Relaxed crystal structures

PbPtBr6 (R-3), relaxed in r2SCAN+rVV10:
{"group": "R-3", "cell": {"a": 10.618, "c": 7.52}, "sites": [["Pt", "3a", 0, 0, 0], ["Pb", "3b", 0, 0, 0.5], ["Br", "18f", 0.0444, 0.2083, 0.1929]]}

PbTiBr6 (R-3), relaxed in r2SCAN+rVV10:
{"group": "R-3", "cell": {"a": 10.898, "c": 7.443}, "sites": [["Ti", "3a", 0, 0, 0], ["Pb", "3b", 0, 0, 0.5], ["Br", "18f", 0.0221, 0.1975, 0.1975]]}

PbPdBr6 (R-3), relaxed in r2SCAN+rVV10:
{"group": "R-3", "cell": {"a": 10.551, "c": 7.507}, "sites": [["Pd", "3a", 0, 0, 0], ["Pb", "3b", 0, 0, 0.5], ["Br", "18f", 0.0534, 0.2128, 0.1934]]}

PbPdBr6 (P42/m), relaxed in r2SCAN+rVV10:
{"group": "P4_2/m", "cell": {"a": 6.603, "c": 10.871}, "sites": [["Pd", "2c", 0, 0.5, 0], ["Pb", "2f", 0.5, 0.5, 0.25], ["Br", "4j", 0.3154, 0.2924, 0], ["Br", "8k", 0.1352, 0.7347, 0.1591]]}

PbNiBr6 (P42/m), relaxed in r2SCAN+rVV10:
{"group": "P4_2/m", "cell": {"a": 6.526, "c": 10.722}, "sites": [["Ni", "2c", 0, 0.5, 0], ["Pb", "2f", 0.5, 0.5, 0.25], ["Br", "4j", 0.3075, 0.2986, 0], ["Br", "8k", 0.1288, 0.7299, 0.1559]]}

PbPtBr6 (P42/m), relaxed in r2SCAN+rVV10:
{"group": "P4_2/m", "cell": {"a": 6.639, "c": 10.92}, "sites": [["Pt", "2c", 0, 0.5, 0], ["Pb", "2f", 0.5, 0.5, 0.25], ["Br", "4j", 0.3133, 0.2938, 0], ["Br", "8k", 0.1363, 0.7317, 0.1581]]}

PbPtBr6 (P42/m), relaxed in r2SCAN:
{"group": "P4_2/m", "cell": {"a": 6.805, "c": 10.937}, "sites": [["Pt", "2c", 0, 0.5, 0], ["Pb", "2f", 0.5, 0.5, 0.25], ["Br", "4j", 0.3072, 0.301, 0], ["Br", "8k", 0.1367, 0.7226, 0.1592]]}

Rb2PbBr6 (Fm-3m), relaxed in r2SCAN+rVV10:
{"group": "Fm-3m", "cell": {"a": 10.701}, "sites": [["Pb", "4a", 0, 0, 0], ["Rb", "8c", 0.25, 0.25, 0.25], ["Br", "24e", 0.2526, 0, 0]]}

PbPtBr6 (I-4), relaxed in r2SCAN+rVV10:
{"group": "I-4", "cell": {"a": 6.76, "c": 10.467}, "sites": [["Pt", "2a", 0, 0, 0], ["Pb", "2c", 0, 0.5, 0.25], ["Br", "4e", 0, 0, 0.236], ["Br", "8g", 0.1871, 0.315, 0.0005]]}

PbPtBr6 (R-3), relaxed in r2SCAN+rVV10:
{"group": "R-3", "cell": {"a": 6.618, "c": 18.677}, "sites": [["Pt", "3a", 0, 0, 0], ["Pb", "3b", 0, 0, 0.5], ["Br", "18f", 0.3292, 0.2813, 0.0759]]}

PbTiBr6 (R-3), relaxed in r2SCAN+rVV10:
{"group": "R-3", "cell": {"a": 6.711, "c": 18.57}, "sites": [["Ti", "3a", 0, 0, 0], ["Pb", "3b", 0, 0, 0.5], ["Br", "18f", 0.3249, 0.2882, 0.0767]]}
